Relaxed crystal structures

Na4FeO2F3 (P21/m), relaxed in r2SCAN+U:
{"group": "P2_1/m", "cell": {"a": 9.65, "b": 3.066, "c": 8.044, "beta": 105.93}, "sites": [["Fe", "2e", 0.1379, 0.25, 0.0623], ["O", "2e", 0.9466, 0.25, 0.116], ["O", "2e", 0.7716, 0.25, 0.7899], ["F", "2e", 0.3418, 0.25, 0.9519], ["F", "2e", 0.1485, 0.25, 0.5479], ["F", "2e", 0.5538, 0.25, 0.3529], ["Na", "2e", 0.5493, 0.25, 0.8478], ["Na", "2e", 0.9556, 0.25, 0.6531], ["Na", "2e", 0.3446, 0.25, 0.4388], ["Na", "2e", 0.7535, 0.25, 0.2509]]}

Na3FeOCl4 (P21/m), relaxed in r2SCAN+U:
{"group": "P2_1/m", "cell": {"a": 10.81, "b": 3.778, "c": 10.02, "beta": 99.63}, "sites": [["Fe", "2e", 0.0993, 0.25, 0.0654], ["O", "2e", 0.0473, 0.75, 0.0799], ["Cl", "2e", 0.1946, 0.25, 0.2972], ["Cl", "2e", 0.2752, 0.25, 0.9676], ["Cl", "2e", 0.8587, 0.25, 0.3901], ["Cl", "2e", 0.5478, 0.75, 0.3453], ["Na", "2e", 1.0164, 0.75, 0.3402], ["Na", "2e", 0.3433, 0.75, 0.4664], ["Na", "2e", 0.3503, 0.75, 0.796]]}

Na4FeOF4 (P21/m), relaxed in r2SCAN+U:
{"group": "P2_1/m", "cell": {"a": 9.677, "b": 3.215, "c": 7.954, "beta": 106.37}, "sites": [["Fe", "2e", 0.1281, 0.25, 0.0256], ["O", "2e", 0.9401, 0.25, 0.1214], ["F", "2e", 0.7553, 0.25, 0.7619], ["F", "2e", 0.3486, 0.25, 0.952], ["F", "2e", 0.1508, 0.25, 0.5447], ["F", "2e", 0.5497, 0.25, 0.3518], ["Na", "2e", 0.5507, 0.25, 0.8506], ["Na", "2e", 0.9553, 0.25, 0.6555], ["Na", "2e", 0.3476, 0.25, 0.4463], ["Na", "2e", 0.7526, 0.25, 0.2517]]}

NaFeO2 (C2/c), relaxed in r2SCAN+U:
{"group": "C2/c", "cell": {"a": 6.156, "b": 6.158, "c": 5.324, "beta": 124.28}, "sites": [["Na", "4e", 0, 0.3795, 0.25], ["Fe", "4e", 0, -0.1118, 0.25], ["O", "8f", 0.2167, 0.1245, 0.1916]]}

Na4FeO2F3 (R-3m), relaxed in r2SCAN+U:
{"group": "R-3m", "cell": {"a": 3.107, "c": 80.964}, "sites": [["Na", "3a", 0, 0, 0], ["O", "6c", 0, 0, 0.0457], ["Na", "6c", 0, 0, 0.099], ["F", "6c", 0, 0, 0.1497], ["Na", "6c", 0, 0, 0.2005], ["F", "6c", 0, 0, 0.2512], ["Fe", "6c", 0, 0, 0.3007], ["O", "6c", 0, 0, 0.3528], ["Na", "6c", 0, 0, 0.3985], ["F", "6c", 0, 0, 0.4492], ["Na", "3b", 0, 0, 0.5]]}
